Relaxed structures: CsBeBr3

In CsBeBr3, one Br atom in 27 was replaced by Cl or Se. All runs used one cell of 45 atoms, in which the atoms and the lattice relaxed.

CsBeBr3 (R3m), relaxed in r2SCAN (our DFT code):
{"group": "R3m", "cell": {"a": 7.544, "c": 10.788}, "sites": [["Be", "3a", 0, 0, 0.5837], ["Br", "9b", 0.1746, 0.3493, 0.2631], ["Cs", "3a", 0, 0, 0.9757]]}

CsBeBr3 (R3m), relaxed in r2SCAN+D3(BJ)-ATM (our DFT code):
{"group": "R3m", "cell": {"a": 7.495, "c": 10.423}, "sites": [["Be", "3a", 0, 0, 0.5837], ["Br", "9b", 0.1739, 0.3477, 0.2655], ["Cs", "3a", 0, 0, 0.9686]]}

CsBeBr3 (R3m), relaxed in HSE06 (our DFT code) (doubtful: it relaxed to a cell whose proportions differ from the given one's by over 8%):
{"group": "R3m", "cell": {"a": 7.556, "c": 12.083}, "sites": [["Be", "3a", 0, 0, 0.423], ["Br", "9b", 0.0171, 0.5086, 0.0819], ["Cs", "3a", 0, 0, 0.0048]]}

CsBeBr3 (R3m), relaxed in r2SCAN0 (VASP):
{"group": "R3m", "cell": {"a": 7.513, "c": 10.751}, "sites": [["Be", "3a", 0, 0, 0.579], ["Br", "9b", 0.1747, 0.3493, 0.2587], ["Cs", "3a", 0, 0, 0.9714]]}

Cl substituting for Br in CsBeBr3 (R3m), 1 in 27, relaxed in r2SCAN (our DFT code):
45
Lattice="-3.1018 11.3071 -5.7382 -3.1065 -11.3082 -5.7378 -9.4508 7.5362 5.1098" pbc="T T T"
Br -8.131 1.977 -9.134
Be -7.511 3.772 -8.289
Br -10.84 7.54 -6.609
Br -6.644 -3.773 -6.401
Br -6.646 3.77 -6.401
Cs -11.208 3.77 -6.28
Cs -7.027 -0.004 -6.093
Cs -7.012 7.535 -6.089
Br -13.387 1.785 -3.791
Br -13.367 5.75 -3.737
Br -13.371 9.322 -3.734
Br -9.208 -1.974 -3.611
Br -9.199 1.97 -3.605
Br -9.207 5.563 -3.602
Br -9.206 9.51 -3.604
Br -9.204 13.102 -3.604
Br -5.023 -5.739 -3.398
Br -4.993 -1.795 -3.425
Br -4.992 1.791 -3.43
Br -5.016 5.738 -3.402
Br -5.025 9.329 -3.396
Be -12.769 -0.01 -2.947
Be -12.712 7.536 -2.881
Be -8.595 -3.77 -2.764
Be -8.585 3.767 -2.761
Be -8.592 11.306 -2.759
Be -4.39 -0.001 -2.567
Be -4.406 7.533 -2.55
Cl -11.853 7.536 -1.173
Br -11.898 -0.006 -1.06
Br -11.895 15.078 -1.063
Br -7.726 3.767 -0.87
Br -7.74 11.303 -0.863
Cs -12.254 3.795 -0.754
Cs -12.25 11.277 -0.754
Cs -12.263 -3.772 -0.719
Br -3.555 0.001 -0.665
Cs -8.109 -0.006 -0.537
Cs -8.147 7.535 -0.542
Cs -3.91 3.77 -0.35
Br -10.286 1.98 1.947
Br -10.288 5.572 1.949
Br -10.285 9.5 1.952
Br -6.105 5.742 2.131
Be -9.665 3.774 2.789

Cl substituting for Br in CsBeBr3 (R3m), 1 in 27, relaxed in PBEsol (our DFT code):
45
Lattice="-3.0446 11.1105 -5.6401 -3.0459 -11.1114 -5.6411 -9.4605 7.4069 5.1253" pbc="T T T"
Br -8.022 1.914 -8.963
Be -7.4 3.704 -8.123
Br -10.718 7.408 -6.419
Br -6.539 -3.706 -6.237
Br -6.538 3.702 -6.239
Cs -11.154 3.707 -6.093
Cs -6.998 -0.003 -5.928
Cs -6.96 7.405 -5.936
Br -13.306 1.783 -3.655
Br -13.276 5.625 -3.611
Br -13.279 9.188 -3.609
Br -9.153 -1.913 -3.503
Br -9.143 1.912 -3.499
Br -9.128 5.494 -3.512
Br -9.131 9.319 -3.511
Br -9.142 12.902 -3.501
Br -4.966 -5.616 -3.329
Br -4.951 -1.786 -3.348
Br -4.955 1.788 -3.347
Br -4.96 5.614 -3.329
Br -4.968 9.195 -3.324
Be -12.697 -0.008 -2.811
Be -12.624 7.406 -2.758
Be -8.535 -3.704 -2.663
Be -8.524 3.703 -2.662
Be -8.53 11.11 -2.66
Be -4.348 0.001 -2.491
Be -4.352 7.404 -2.481
Cl -11.771 7.406 -1.051
Br -11.837 -0.005 -0.925
Br -11.833 14.817 -0.927
Br -7.68 3.705 -0.77
Br -7.695 11.107 -0.764
Cs -12.248 -3.704 -0.591
Br -3.509 0.002 -0.597
Cs -12.243 3.73 -0.624
Cs -12.24 11.082 -0.622
Cs -8.156 7.405 -0.452
Cs -8.112 -0.004 -0.448
Cs -3.93 3.707 -0.288
Br -10.262 1.92 1.985
Br -10.273 5.502 1.993
Br -10.275 9.311 1.995
Br -6.105 5.617 2.137
Be -9.649 3.71 2.828

Cl substituting for Br in CsBeBr3 (R3m), 1 in 27, relaxed in r2SCAN+D3(BJ)-ATM (our DFT code):
45
Lattice="-3.0861 11.2335 -5.6963 -3.0864 -11.2332 -5.6957 -9.1714 7.4885 4.9499" pbc="T T T"
Br -8.044 1.955 -9.096
Be -7.413 3.749 -8.261
Br -10.66 7.492 -6.61
Br -6.569 -3.749 -6.367
Br -6.573 3.75 -6.364
Cs -10.944 3.749 -6.342
Cs -6.858 -0.001 -6.126
Cs -6.857 7.489 -6.114
Br -13.119 1.784 -3.872
Br -13.107 5.707 -3.818
Br -13.109 9.27 -3.816
Br -9.032 -1.949 -3.652
Br -9.026 1.95 -3.647
Br -9.043 5.537 -3.636
Br -9.046 9.439 -3.637
Br -9.037 13.026 -3.643
Br -4.953 -5.694 -3.407
Br -4.93 -1.79 -3.434
Br -4.924 1.789 -3.436
Br -4.952 5.693 -3.41
Br -4.96 9.278 -3.402
Be -12.484 -0.007 -3.039
Be -12.44 7.489 -2.966
Be -8.41 -3.743 -2.815
Be -8.401 3.743 -2.81
Be -8.41 11.234 -2.806
Be -4.31 -0.001 -2.583
Be -4.329 7.485 -2.565
Cl -11.604 7.488 -1.248
Br -11.629 -0.004 -1.147
Br -11.631 14.981 -1.146
Cs -11.914 -3.746 -0.861
Br -7.558 3.74 -0.913
Cs -11.909 3.776 -0.896
Cs -11.907 11.203 -0.894
Br -7.571 11.233 -0.908
Br -3.495 -0.002 -0.674
Cs -7.859 -0.003 -0.644
Cs -7.898 7.488 -0.644
Cs -3.766 3.747 -0.422
Br -10.035 1.96 1.824
Br -10.036 5.546 1.826
Br -10.037 9.431 1.828
Br -5.957 5.697 2.049
Be -9.399 3.752 2.657

Cl substituting for Br in CsBeBr3 (R3m), 1 in 27, relaxed in HSE06 (our DFT code) (doubtful: it relaxed to a cell whose proportions differ from the given one's by over 8%):
45
Lattice="-3.0954 11.3215 -5.7426 -3.0962 -11.3217 -5.7428 -10.609 7.5475 5.7538" pbc="T T T"
Br -8.336 1.982 -9.009
Be -7.755 3.774 -8.147
Br -6.852 -3.775 -6.283
Br -6.853 3.773 -6.283
Br -11.436 7.548 -6.284
Cs -7.635 -0.004 -5.751
Cs -7.61 7.546 -5.757
Cs -12.196 3.779 -5.738
Cs -16.733 7.548 -5.698
Br -5.226 -5.756 -3.274
Br -9.817 -1.982 -3.269
Br -5.214 -1.79 -3.287
Br -5.215 1.79 -3.288
Br -9.803 1.98 -3.266
Br -9.794 5.564 -3.277
Br -5.221 5.754 -3.276
Br -5.233 9.338 -3.268
Br -9.796 9.53 -3.276
Br -9.804 13.115 -3.267
Br -14.364 1.782 -3.25
Br -14.324 5.761 -3.19
Br -14.326 9.334 -3.188
Be -9.243 -3.774 -2.405
Be -13.804 -0.013 -2.383
Be -4.648 0.001 -2.412
Be -9.23 3.773 -2.404
Be -4.656 7.546 -2.405
Be -9.236 11.322 -2.402
Be -13.712 7.547 -2.32
Cl -12.82 7.547 -0.637
Br -12.902 -0.017 -0.518
Br -3.765 0.002 -0.54
Br -8.345 3.776 -0.532
Br -8.356 11.319 -0.528
Br -12.901 15.113 -0.519
Cs -9.101 -0.005 0.008
Cs -13.636 3.795 0.005
Cs -4.526 3.779 -0.009
Cs -9.15 7.547 -0.005
Cs -13.634 11.299 0.006
Br -11.271 1.992 2.494
Br -11.294 5.576 2.494
Br -6.72 5.756 2.473
Br -11.293 9.519 2.495
Be -10.708 3.787 3.359

Cl substituting for Br in CsBeBr3 (R3m), 1 in 27, relaxed in r2SCAN0 (VASP):
45
Lattice="-3.095 11.2569 -5.7072 -3.0863 -11.2558 -5.7098 -9.4513 7.5083 5.1046" pbc="T T T"
Br -8.101 1.97 -9.084
Be -7.486 3.758 -8.242
Br -10.816 7.51 -6.561
Br -6.622 -3.755 -6.364
Br -6.63 3.758 -6.36
Cs -11.196 3.761 -6.229
Cs -7.02 0 -6.054
Cs -7.011 7.506 -6.047
Br -13.361 1.784 -3.755
Br -13.345 5.732 -3.704
Br -13.349 9.287 -3.697
Br -9.184 -1.959 -3.581
Br -9.179 1.965 -3.576
Br -9.188 5.541 -3.57
Br -9.19 9.472 -3.572
Br -9.189 13.049 -3.571
Br -5.001 -5.712 -3.381
Br -4.981 -1.783 -3.408
Br -4.981 1.786 -3.407
Br -5.004 5.714 -3.383
Br -5.015 9.289 -3.374
Be -12.745 -0.003 -2.915
Be -12.692 7.509 -2.848
Be -8.575 -3.748 -2.74
Be -8.569 3.753 -2.734
Be -8.579 11.26 -2.73
Be -4.38 0.001 -2.551
Be -4.398 7.501 -2.533
Cl -11.835 7.507 -1.149
Br -11.878 0.001 -1.037
Br -11.886 15.017 -1.035
Br -7.714 3.753 -0.85
Br -7.732 11.258 -0.843
Cs -12.252 -3.748 -0.69
Br -3.548 0.001 -0.658
Cs -12.249 3.786 -0.726
Cs -12.25 11.233 -0.723
Cs -8.108 0 -0.516
Cs -8.149 7.507 -0.521
Cs -3.917 3.757 -0.34
Br -10.273 1.977 1.952
Br -10.278 5.553 1.958
Br -10.28 9.463 1.959
Br -6.101 5.72 2.13
Be -9.657 3.763 2.793

Se substituting for Br in CsBeBr3 (R3m), 1 in 27, spin-polarized, relaxed in r2SCAN (our DFT code):
45
Lattice="-3.0959 11.3659 -5.7413 -3.121 -11.367 -5.7306 -9.4368 7.5578 5.0925" pbc="T T T"
Br -8.112 1.992 -9.117
Be -7.502 3.787 -8.269
Br -10.86 7.557 -6.602
Br -6.642 -3.801 -6.384
Br -6.633 3.798 -6.382
Cs -11.171 3.77 -6.307
Cs -6.926 -0.006 -6.093
Cs -7.031 7.583 -6.056
Br -13.368 1.795 -3.83
Br -13.359 5.746 -3.817
Br -13.386 9.377 -3.794
Br -9.212 -2.012 -3.613
Br -9.179 1.96 -3.615
Br -9.211 5.553 -3.591
Br -9.195 9.561 -3.606
Br -9.19 13.148 -3.609
Br -5.044 -5.785 -3.366
Br -4.986 1.802 -3.388
Br -5.014 5.783 -3.384
Br -4.979 9.374 -3.398
Br -5.064 -1.8 -3.331
Be -12.768 -0.014 -2.997
Be -12.777 7.561 -2.966
Be -8.608 -3.807 -2.76
Be -8.579 3.756 -2.759
Be -8.56 11.354 -2.767
Be -4.38 0 -2.544
Be -4.38 7.578 -2.545
Br -11.919 -0.029 -1.098
Br -11.89 15.159 -1.114
Se -11.957 7.539 -1.045
Br -7.71 3.755 -0.872
Br -7.674 11.353 -0.89
Cs -12.258 -3.804 -0.786
Cs -12.27 11.436 -0.774
Br -3.489 0.004 -0.664
Cs -12.322 3.698 -0.745
Cs -8.085 -0.03 -0.571
Cs -8.101 7.56 -0.575
Cs -3.908 3.775 -0.336
Br -10.282 1.971 1.913
Br -10.294 5.563 1.884
Br -10.273 9.568 1.876
Br -6.102 5.763 2.125
Be -9.667 3.778 2.741

Se substituting for Br in CsBeBr3 (R3m), 1 in 27, spin-polarized, relaxed in PBEsol (our DFT code):
45
Lattice="-3.0027 11.1749 -5.6631 -3.0906 -11.1702 -5.6068 -9.3525 7.3924 5.055" pbc="T T T"
Br -7.977 1.923 -8.957
Be -7.36 3.713 -8.117
Br -10.705 7.413 -6.441
Br -6.538 -3.753 -6.221
Cs -11.027 3.689 -6.161
Br -6.498 3.729 -6.234
Cs -6.812 -0.024 -5.966
Cs -6.945 7.443 -5.922
Br -13.189 1.766 -3.73
Br -13.155 5.613 -3.677
Br -13.217 9.231 -3.675
Br -9.044 1.886 -3.554
Br -9.039 12.93 -3.562
Br -9.115 -1.969 -3.541
Br -9.098 5.472 -3.516
Br -9.09 9.354 -3.535
Br -4.868 1.777 -3.369
Br -4.874 9.226 -3.363
Br -5 -5.675 -3.29
Br -4.933 5.644 -3.34
Br -5.039 -1.814 -3.24
Be -12.612 -0.041 -2.896
Be -12.624 7.436 -2.811
Be -8.526 -3.758 -2.681
Be -8.459 3.679 -2.695
Be -8.426 11.139 -2.714
Be -4.299 -0.021 -2.502
Be -4.295 7.432 -2.505
Br -11.768 -0.065 -1.001
Br -11.689 14.88 -1.041
Se -11.883 7.358 -0.868
Br -7.602 3.672 -0.809
Br -7.543 11.137 -0.843
Cs -12.156 -3.77 -0.677
Cs -12.113 11.227 -0.721
Br -3.426 -0.006 -0.62
Cs -12.223 3.593 -0.64
Cs -8.02 -0.053 -0.525
Cs -8.07 7.414 -0.521
Cs -3.883 3.693 -0.312
Br -10.176 1.885 1.921
Br -10.201 5.465 1.891
Br -10.176 9.351 1.871
Br -6.055 5.619 2.089
Be -9.561 3.688 2.742

Se substituting for Br in CsBeBr3 (R3m), 1 in 27, spin-polarized, relaxed in r2SCAN+D3(BJ)-ATM (our DFT code):
45
Lattice="-3.0843 11.2825 -5.6942 -3.0994 -11.2845 -5.6906 -9.1558 7.508 4.9294" pbc="T T T"
Br -8.032 1.965 -9.073
Be -7.402 3.758 -8.238
Br -10.657 7.507 -6.608
Cs -10.919 3.75 -6.363
Br -6.553 -3.77 -6.347
Br -6.55 3.766 -6.345
Cs -6.789 -0.006 -6.107
Cs -6.86 7.527 -6.081
Br -13.116 1.787 -3.914
Br -13.104 5.697 -3.901
Br -13.113 9.321 -3.889
Br -9.043 -1.983 -3.652
Br -9.03 1.943 -3.646
Br -9.048 5.529 -3.631
Br -9.031 9.487 -3.642
Br -9.03 13.069 -3.644
Br -4.965 -5.733 -3.374
Br -4.974 -1.799 -3.353
Br -4.938 1.799 -3.384
Br -4.952 5.733 -3.38
Br -4.929 9.318 -3.387
Be -12.49 -0.015 -3.091
Be -12.494 7.508 -3.065
Be -8.413 -3.774 -2.812
Be -8.401 3.736 -2.807
Be -8.385 11.277 -2.812
Be -4.295 0.001 -2.564
Be -4.304 7.525 -2.549
Br -11.651 -0.027 -1.191
Br -11.641 15.048 -1.194
Se -11.681 7.498 -1.143
Cs -11.919 -3.775 -0.932
Cs -11.955 3.68 -0.908
Br -7.543 3.736 -0.918
Cs -11.932 11.341 -0.921
Br -7.521 11.278 -0.926
Cs -7.832 -0.021 -0.676
Br -3.429 0.005 -0.675
Cs -7.846 7.514 -0.679
Cs -3.76 3.752 -0.4
Br -10.03 1.948 1.782
Br -10.045 5.535 1.759
Br -10.028 9.484 1.755
Br -5.95 5.716 2.047
Be -9.405 3.751 2.604

Se substituting for Br in CsBeBr3 (R3m), 1 in 27, spin-polarized, relaxed in HSE06 (our DFT code) (doubtful: it relaxed to a cell whose proportions differ from the given one's by over 8%):
45
Lattice="-3.1117 11.3885 -5.7372 -3.103 -11.3875 -5.7406 -10.6341 7.5909 5.7443" pbc="T T T"
Br -8.327 2.004 -9.006
Be -7.795 3.798 -8.124
Br -6.897 -3.803 -6.256
Br -6.891 3.815 -6.262
Br -11.489 7.59 -6.262
Cs -7.579 0.005 -5.751
Cs -3.136 -3.9 -5.696
Cs -12.205 3.798 -5.737
Cs -3.123 3.93 -5.713
Cs -7.671 7.616 -5.728
Br -9.816 -2.007 -3.273
Br -14.401 1.813 -3.259
Br -5.221 1.799 -3.263
Br -9.803 1.98 -3.276
Br -9.802 5.567 -3.278
Br -5.205 9.392 -3.274
Br -9.806 9.601 -3.278
Br -9.84 13.182 -3.254
Br -5.296 -5.803 -3.24
Br -5.258 -1.791 -3.238
Br -14.36 5.782 -3.244
Br -5.286 5.81 -3.241
Br -14.399 9.405 -3.2
Be -9.264 -3.799 -2.397
Be -13.841 -0.002 -2.427
Be -4.647 0.004 -2.402
Be -9.241 3.774 -2.406
Be -13.8 7.589 -2.38
Be -4.678 7.598 -2.387
Be -9.234 11.391 -2.406
Br -12.946 -0.033 -0.557
Br -8.301 11.391 -0.559
Br -12.928 15.218 -0.563
Br -3.725 0.006 -0.547
Br -8.36 3.771 -0.532
Se -12.864 7.566 -0.515
Cs -13.667 -3.795 -0.015
Cs -9.13 -0.018 0.001
Cs -4.569 3.773 0.013
Cs -9.095 7.592 -0.036
Br -11.324 5.581 2.433
Br -11.315 9.616 2.413
Br -11.315 1.998 2.483
Br -6.734 5.794 2.481
Be -10.737 3.806 3.318

Se substituting for Br in CsBeBr3 (R3m), 1 in 27, spin-polarized, relaxed in r2SCAN0 (VASP):
45
Lattice="-3.0899 11.3127 -5.7121 -3.0953 -11.3131 -5.7106 -9.4321 7.5324 5.0936" pbc="T T T"
Br -8.079 1.984 -9.076
Be -7.471 3.77 -8.231
Br -10.815 7.529 -6.566
Br -6.613 -3.779 -6.35
Br -6.607 3.779 -6.352
Cs -11.156 3.763 -6.256
Cs -6.923 -0.002 -6.049
Cs -7.013 7.551 -6.02
Br -13.336 1.792 -3.797
Br -13.33 5.726 -3.786
Br -13.345 9.339 -3.77
Br -9.182 -1.993 -3.586
Br -9.162 1.961 -3.584
Br -9.177 5.538 -3.572
Br -9.169 9.523 -3.579
Br -9.177 13.095 -3.573
Br -4.989 1.798 -3.354
Br -5.002 5.758 -3.359
Br -4.972 9.333 -3.371
Br -5.017 -5.754 -3.349
Br -5.033 -1.789 -3.322
Be -12.738 -0.009 -2.968
Be -12.747 7.532 -2.941
Be -8.574 -3.781 -2.74
Be -8.558 3.749 -2.736
Be -8.544 11.308 -2.739
Be -4.369 0.004 -2.526
Be -4.374 7.545 -2.523
Br -11.89 -0.027 -1.079
Br -11.879 15.097 -1.085
Se -11.932 7.522 -1.021
Br -7.702 3.75 -0.852
Br -7.667 11.308 -0.868
Cs -12.239 -3.778 -0.757
Br -3.484 0.006 -0.653
Cs -12.3 3.683 -0.722
Cs -12.272 11.393 -0.74
Cs -8.073 -0.02 -0.551
Cs -8.091 7.535 -0.551
Cs -3.916 3.761 -0.317
Br -10.261 1.967 1.92
Br -10.282 5.544 1.895
Br -10.266 9.529 1.887
Br -6.096 5.743 2.131
Be -9.654 3.767 2.746
